Relaxed structures from a DFT study of an O vacancy near the interface of amorphous SiO2 on amorphous InGaZnO4

They can include metastable forms and reference structures, such as a clean host or a free molecule. Learned potentials proposed many of the starting structures, and made any amorphous part.

A periodic cell (Ga40In40O299Si70Zn40), relaxed in HSE06:
489
Lattice="11 11 0 -11 11 0 0 0 26.3236" pbc="T T T"
O -4.106 4.558 -0.002
Si -1.672 10.131 0.118
Si 9.313 10.057 0.094
O -3.355 9.971 0.185
O 7.623 9.967 0.17
O 9.769 11.523 0.415
O 6.738 12.9 0.416
O 1.562 7.501 0.516
O -1.273 11.6 0.507
O -4.226 12.923 0.452
O 1.54 18.496 0.527
Zn -2.129 2.136 0.581
Zn 0.442 5.81 0.598
O -6.318 14.755 0.573
O 4.669 14.765 0.56
Zn 0.411 16.799 0.607
O 2.191 2.517 0.72
Ga -4.687 11.179 0.711
Ga 6.285 11.163 0.722
O 2.211 13.511 0.725
O -8.777 10.489 0.819
O 2.163 10.477 0.808
Zn -2.028 13.277 0.794
In -5.608 5.797 0.921
In 5.398 5.802 0.914
O -1.465 6.065 0.984
O -1.515 16.973 1.036
O -4.358 7.461 1.116
O 6.646 7.458 1.109
O -0.986 9.062 1.156
O -1.019 20.007 1.164
In -2.383 7.625 1.843
Ga 0.935 8.717 1.917
In -2.395 18.573 1.887
Zn 3.007 3.885 1.982
Zn 2.947 14.887 2.005
Ga 0.917 19.683 1.953
O -1.926 3.199 2.178
O 1.057 4.732 2.194
In -9.054 12.012 2.197
In 1.898 12.018 2.198
O 0.946 15.668 2.174
O -4.958 10.787 2.465
O 6.045 10.773 2.478
O 4.334 5.398 2.678
Zn 4.612 9.386 2.743
O 4.287 16.4 2.67
O -8.289 8.467 2.849
O 2.728 8.463 2.842
Zn -6.387 9.392 2.75
Ga -0.508 14.535 2.764
Ga -0.296 3.597 2.869
O -0.022 7.483 3.081
O -10.249 10.25 3.101
O 0.753 10.25 3.108
O -0.042 18.447 3.096
O 0.375 12.993 3.249
Zn -2.995 13.501 3.176
O -4.885 13.843 3.197
O 5.978 13.827 3.192
O 0.489 2.009 3.327
O -7.471 10.941 3.386
O 3.508 10.939 3.358
O -7.817 13.533 3.431
O 3.087 13.531 3.447
Zn 7.847 13.496 3.451
O -2.841 8.566 3.624
O 8.161 8.548 3.654
Zn 3.668 6.985 3.757
Zn -3.567 10.326 3.823
Zn 7.417 10.302 3.849
Ga -5.425 15.494 3.801
Ga 5.523 15.499 3.792
Zn 3.633 17.99 3.767
O -4.01 5.596 3.91
Zn 0.798 5.903 3.903
O -3.976 16.615 3.895
Zn 0.754 16.815 3.878
In -5.92 12.224 4.008
In 5.029 12.195 4.026
Ga -8.767 9.862 4.167
Ga 2.233 9.851 4.158
O 8.555 11.846 4.225
O -2.457 11.906 4.161
O -5.874 8.209 4.277
O 5.137 8.213 4.282
O -0.735 15.461 4.434
O -0.647 4.52 4.492
In -0.365 0.615 4.641
In -0.381 11.625 4.63
Zn -4.166 7.396 4.822
In -1.061 8.159 4.757
In -1.059 19.142 4.781
O 2.412 6.14 4.939
Zn 6.837 7.396 4.855
O 2.375 17.101 4.916
Ga -8.437 13.188 5.154
Ga 2.54 13.196 5.181
O -4.799 10.898 5.259
O 6.173 10.891 5.269
In -2.599 4.941 5.361
O -9.27 11.548 5.388
O 1.707 11.56 5.388
In -2.625 15.925 5.385
O -6.243 15.576 5.453
O 4.735 15.565 5.455
O 7.286 14.169 5.589
O -8.4 8.997 5.71
O 2.603 9.017 5.714
O -0.506 9.851 5.685
O -3.757 14.198 5.68
O -0.462 20.83 5.7
O -2.43 6.954 5.789
O -2.431 17.94 5.824
O -6.747 12.861 5.889
O 4.234 12.866 5.902
Zn -5.923 9.322 5.979
Zn 5.068 9.319 5.988
O 0.175 7.024 6.1
O 0.165 17.987 6.105
O 1.862 3.551 6.223
O -0.9 1.859 6.295
Zn -0.133 3.653 6.326
Ga 3.14 4.97 6.282
In -3.109 12.272 6.321
O -0.93 12.85 6.291
Zn -0.164 14.639 6.305
O 1.831 14.553 6.25
Ga 3.119 15.967 6.282
In 7.922 12.258 6.35
Ga 1.88 7.524 6.521
Ga 1.861 18.517 6.517
Ga 5.633 14.531 6.744
Ga -5.362 14.541 6.768
O -4.769 7.96 6.968
O 6.229 7.962 6.974
O -1.562 4.797 7.272
In -9.008 10.475 7.251
In 1.987 10.486 7.252
O -1.56 15.78 7.281
O 2.972 6.368 7.45
O -2.843 10.54 7.443
O 8.177 10.522 7.449
O 2.971 17.373 7.437
Ga -0.991 6.629 7.507
Ga -0.999 17.612 7.52
Zn -0.981 9.845 7.568
O -6.759 10.15 7.554
O 4.238 10.155 7.562
Ga -6.515 11.972 7.638
O -4.898 12.834 7.625
O 6.114 12.845 7.598
Zn -0.96 20.822 7.582
O -4.427 4.914 7.679
Ga 4.489 11.977 7.651
O -4.441 15.933 7.728
Ga -3.479 8.873 7.888
Ga 7.528 8.861 7.896
O -7.027 14.886 7.893
O 3.967 14.884 7.893
O -1.791 8.136 8.232
O 1.583 8.621 8.187
O -8.272 12.258 8.162
O 2.725 12.259 8.169
O 1.567 19.614 8.181
Zn -0.65 1.653 8.328
Zn -0.669 12.653 8.329
O -1.786 19.125 8.25
Zn -5.294 6.639 8.395
Zn 5.705 6.642 8.415
O -10.694 10.979 8.44
O 0.296 10.98 8.433
O 8.474 13.235 8.435
Ga 2.382 3.013 8.461
O -2.534 13.234 8.451
Ga 2.371 14.014 8.464
Ga -3.043 4.035 8.592
Ga -3.051 15.03 8.609
O 0.549 3.261 8.722
O 0.542 14.242 8.748
O 0.353 6.168 8.787
O 0.355 17.153 8.791
In 2.29 6.968 9.403
Ga -4.211 12.486 9.4
Ga 6.793 12.497 9.393
In 2.284 17.965 9.398
O -6.656 7.64 9.496
O 4.348 7.642 9.507
O -4.157 9.132 9.596
O 6.843 9.135 9.6
Ga -0.222 4.68 9.657
In -6.259 9.619 9.714
In 4.742 9.624 9.709
O -5.995 11.707 9.693
O 5.015 11.719 9.67
Ga -0.226 15.668 9.666
Zn -6.184 15.089 9.822
Zn 4.812 15.084 9.816
O -2.056 4.887 9.92
O -4.395 14.304 9.94
O 6.61 14.313 9.923
O -2.059 15.889 9.928
Zn 0.909 9.638 9.98
Zn 0.911 20.64 9.989
O -7.894 14.012 10.249
O 3.106 14.013 10.252
O -4.699 6.15 10.43
O -4.696 17.155 10.454
O 3.498 5.556 10.571
O 3.495 16.556 10.565
O -8.157 10.12 10.748
O 2.851 10.123 10.743
O -3.349 11.727 10.832
O 7.654 11.734 10.822
In -2.662 9.706 10.896
In 8.337 9.713 10.899
O -0.7 10.35 10.852
O 10.299 10.352 10.855
In -7.839 12.116 11.013
In 3.15 12.118 11.009
O 1.388 7.991 11.096
O 1.385 18.987 11.094
Ga -3.064 5.836 11.213
Ga -3.061 16.834 11.228
O 0.533 4.964 11.321
Ga -6.219 6.732 11.314
Ga 4.782 6.732 11.329
O 0.529 15.962 11.329
O -1.225 2.499 11.445
Zn 2.369 4.28 11.526
O -1.23 13.499 11.45
Zn 2.366 15.284 11.525
O -2.008 7.259 11.676
O -2.005 18.256 11.686
In -3.258 13.651 11.81
In 7.746 13.655 11.807
Ga -0.405 0.891 11.862
Ga -0.41 11.89 11.859
O 1.292 1.58 12
O 1.288 12.578 12
O -6.252 8.483 12.061
O 4.745 8.484 12.07
In 0.133 6.899 12.351
O -5.269 13.498 12.367
O 5.733 13.497 12.354
In 0.132 17.898 12.354
Zn -0.427 3.831 12.622
O -3.392 4.628 12.568
Zn -0.435 14.832 12.628
O -3.386 15.623 12.581
In -8.304 8.907 12.727
In 2.698 8.907 12.731
O -3.429 9.481 12.806
O 7.573 9.486 12.809
O 4.577 5.704 13.079
O -7.378 12.133 13.079
O 3.622 12.136 13.072
O 4.577 16.708 13.072
O 2.202 6.851 13.389
O -1.062 11.031 13.423
O 9.938 11.034 13.425
O 2.201 17.854 13.387
O 2.468 4.165 13.458
Zn -2.486 7.899 13.525
Ga -5.243 9.193 13.527
Ga 5.758 9.196 13.531
Si 5.133 12.541 13.545
O 2.47 15.168 13.456
Zn -2.484 18.902 13.53
Si -5.869 12.537 13.555
O -0.743 5.489 13.66
O -0.594 8.374 13.705
O -5.061 11.128 13.675
O 5.939 11.132 13.671
O -0.736 16.489 13.671
O -0.591 19.376 13.708
O -9.623 10.118 13.763
O 1.376 10.115 13.763
Zn -3.082 11.193 13.758
Zn 7.919 11.197 13.765
Si 3.13 5.615 13.899
In -5.024 15.221 13.896
In 5.974 15.226 13.887
Si 3.13 16.619 13.895
In 1.923 2.06 14.004
O -2.759 13.087 14.012
In 1.922 13.064 14
O 8.244 13.093 14.008
O -0.126 2.68 14.152
Si -0.156 9.863 14.156
O -0.127 13.678 14.156
Si -0.155 20.865 14.157
O -4.323 7.775 14.412
O 6.678 7.777 14.414
O -6.906 9.217 14.518
O 4.094 9.22 14.523
O -5.867 13.542 14.791
O 5.138 13.546 14.779
Si -1.518 2.54 14.978
Si -1.521 13.538 14.98
Si -1.228 5.445 15.199
Si -1.231 16.442 15.206
O -2.33 6.635 15.419
O -2.331 17.634 15.421
O -1.895 4.017 15.54
O -4.633 5.314 15.513
O 3.429 5.629 15.487
O -1.902 15.014 15.541
O -4.638 16.317 15.519
O 3.427 16.633 15.484
Si -3.976 6.734 15.622
Si -3.976 17.736 15.624
O -0.629 10.014 15.716
O -0.629 21.016 15.717
O -8.88 12.999 15.976
O 2.136 13.007 15.968
O 0.045 5.681 16.146
Si -6.928 9.69 16.082
Si 4.073 9.695 16.086
O -1.264 1.54 16.216
O -1.263 12.539 16.219
O 0.034 16.671 16.165
O -5.608 10.596 16.289
O 5.392 10.605 16.288
O -8.24 10.509 16.515
O 2.762 10.514 16.519
O -3.093 10.773 16.479
O 7.905 10.776 16.478
Si -1.486 11.003 16.659
Si 9.513 11.004 16.659
Si 3.605 5.119 17.018
O -4.328 7.395 17.049
Si 3.602 16.117 17.013
O 6.675 7.4 17.051
O -6.758 8.455 17.092
O 4.247 8.463 17.099
Si -8.519 11.992 17.145
Si 2.487 12.001 17.141
O -6.596 14.741 17.09
O 4.405 14.741 17.075
Si -4.479 11.188 17.253
Si 6.52 11.193 17.253
O -4.682 12.784 17.413
O 6.321 12.789 17.415
O 2.108 4.965 17.636
Si 0.589 5.512 17.642
O 2.107 15.955 17.635
Si 0.59 16.508 17.655
Si -5.722 7.496 17.869
Si 5.283 7.501 17.872
Si 4.969 13.53 17.95
O 4.47 6.118 17.96
O -7.207 12.413 18.015
O 3.796 12.42 18.017
Si -6.034 13.52 17.953
O 4.466 17.113 17.959
O -1.062 10.765 18.188
O 9.933 10.761 18.189
O -9.72 11.917 18.223
O 1.278 11.937 18.209
O 0.56 6.996 18.294
O 0.575 17.997 18.296
O -0.388 4.539 18.496
O -0.384 15.547 18.529
O -4.519 10.532 18.73
O 6.476 10.535 18.73
Si -0.06 11.708 19.047
Si -0.067 0.703 19.053
O -0.902 2.066 19.295
O -5.252 8.077 19.316
O 5.754 8.078 19.32
O -0.896 13.068 19.306
O -5.647 14.068 19.436
O 5.354 14.093 19.426
O 2.598 8.111 19.601
O 2.611 19.109 19.611
Si 1.158 7.381 19.727
Si 1.17 18.38 19.731
Si -0.643 3.576 19.765
Si -0.643 14.574 19.791
Si -5.122 9.6 19.891
Si 5.877 9.602 19.894
O -6.645 9.964 20.322
O 4.352 9.956 20.324
O 3.128 3.993 20.458
O 0.175 8.392 20.514
O -10.717 11.024 20.466
O 0.309 11.025 20.452
O 3.123 14.98 20.468
O 0.184 19.391 20.515
O 1.362 6.028 20.572
O 1.37 17.024 20.571
O 0.663 3.521 20.701
O -1.873 4.115 20.693
O 0.653 14.524 20.742
Si -6.293 14.829 20.684
Si 4.708 14.843 20.681
O -1.88 15.094 20.723
O 5.27 5.339 20.871
Si -7.653 8.832 20.864
Si 3.34 8.822 20.857
O 5.25 16.361 20.871
Si 1.785 4.576 21.104
Si 1.788 15.577 21.117
O -4.264 9.766 21.239
O 6.736 9.777 21.241
Si 0.628 9.723 21.331
Si 0.626 20.722 21.337
O -6.925 7.675 21.747
O 4.062 7.651 21.729
O -8.802 9.59 21.71
O 2.196 9.575 21.712
O -6.033 13.998 22.045
O 4.991 14.01 22.034
Si -5.969 6.415 22.073
Si 5.023 6.399 22.062
Si -2.158 3.982 22.278
Si -2.184 14.948 22.301
O -4.494 6.949 22.41
O 6.489 6.952 22.405
O 7.562 14.049 22.543
O -3.464 14.015 22.552
O 1.932 4.729 22.698
O -0.154 9.832 22.716
O 1.937 15.748 22.708
O -0.15 20.803 22.73
Si -4.229 10.354 22.762
Si 6.775 10.363 22.765
O -2.082 19.023 22.826
O -2.081 8.061 22.886
O -4.93 11.809 22.869
O 6.113 11.834 22.867
O -0.827 3.439 23.011
O -2.431 5.431 23.008
Si -4.892 13.404 23.01
Si 6.138 13.431 23
O -2.47 16.397 23.034
O -2.651 10.625 23.061
O 8.358 10.59 23.076
O -0.878 14.399 23.07
Si -3.128 6.894 23.227
Si -3.142 17.882 23.207
O 4.382 5.577 23.33
O 4.388 16.592 23.341
Si -1.548 9.511 23.413
Si 9.448 9.457 23.401
O -4.856 9.339 23.823
O 6.117 9.36 23.821
Si 2.932 5.082 23.897
Si 2.941 16.089 23.907
O -5.201 13.844 24.541
O 5.809 13.877 24.524
Si -0.415 3.463 24.579
Si -0.423 14.46 24.625
O 2.372 6.372 24.715
O 2.377 17.367 24.74
O 0.758 2.384 24.827
O 2.986 3.728 24.798
O -3.416 6.917 24.83
O 2.993 14.723 24.79
O -3.416 17.938 24.813
O 0.762 13.396 24.854
O -1.274 9.529 24.994
O -1.314 20.392 24.988
O -8.157 9.105 25.087
O 2.84 9.105 25.075
O 3.002 11.945 25.097
O -7.992 11.952 25.089
O -0.098 4.952 25.176
O -0.119 15.98 25.157
O -1.842 3.186 25.333
Si 2.269 2.39 25.426
Si 2.281 13.392 25.433
O -1.811 14.187 25.455
In -2.291 5.273 25.638
In -4.815 8.463 25.632
In 6.181 8.466 25.623
In -2.298 16.301 25.607
Si 2.758 7.597 25.704
Si 2.751 18.599 25.726
Si -7.796 10.512 25.866
Si 3.177 10.503 25.875
Si -5.015 14.211 26.103
Si 5.972 14.219 26.095
O -6.701 7.3 26.213
O 4.308 7.29 26.183
O -6.181 10.342 26.28
O 4.782 10.325 26.318
O -4.106 15.565 26.304
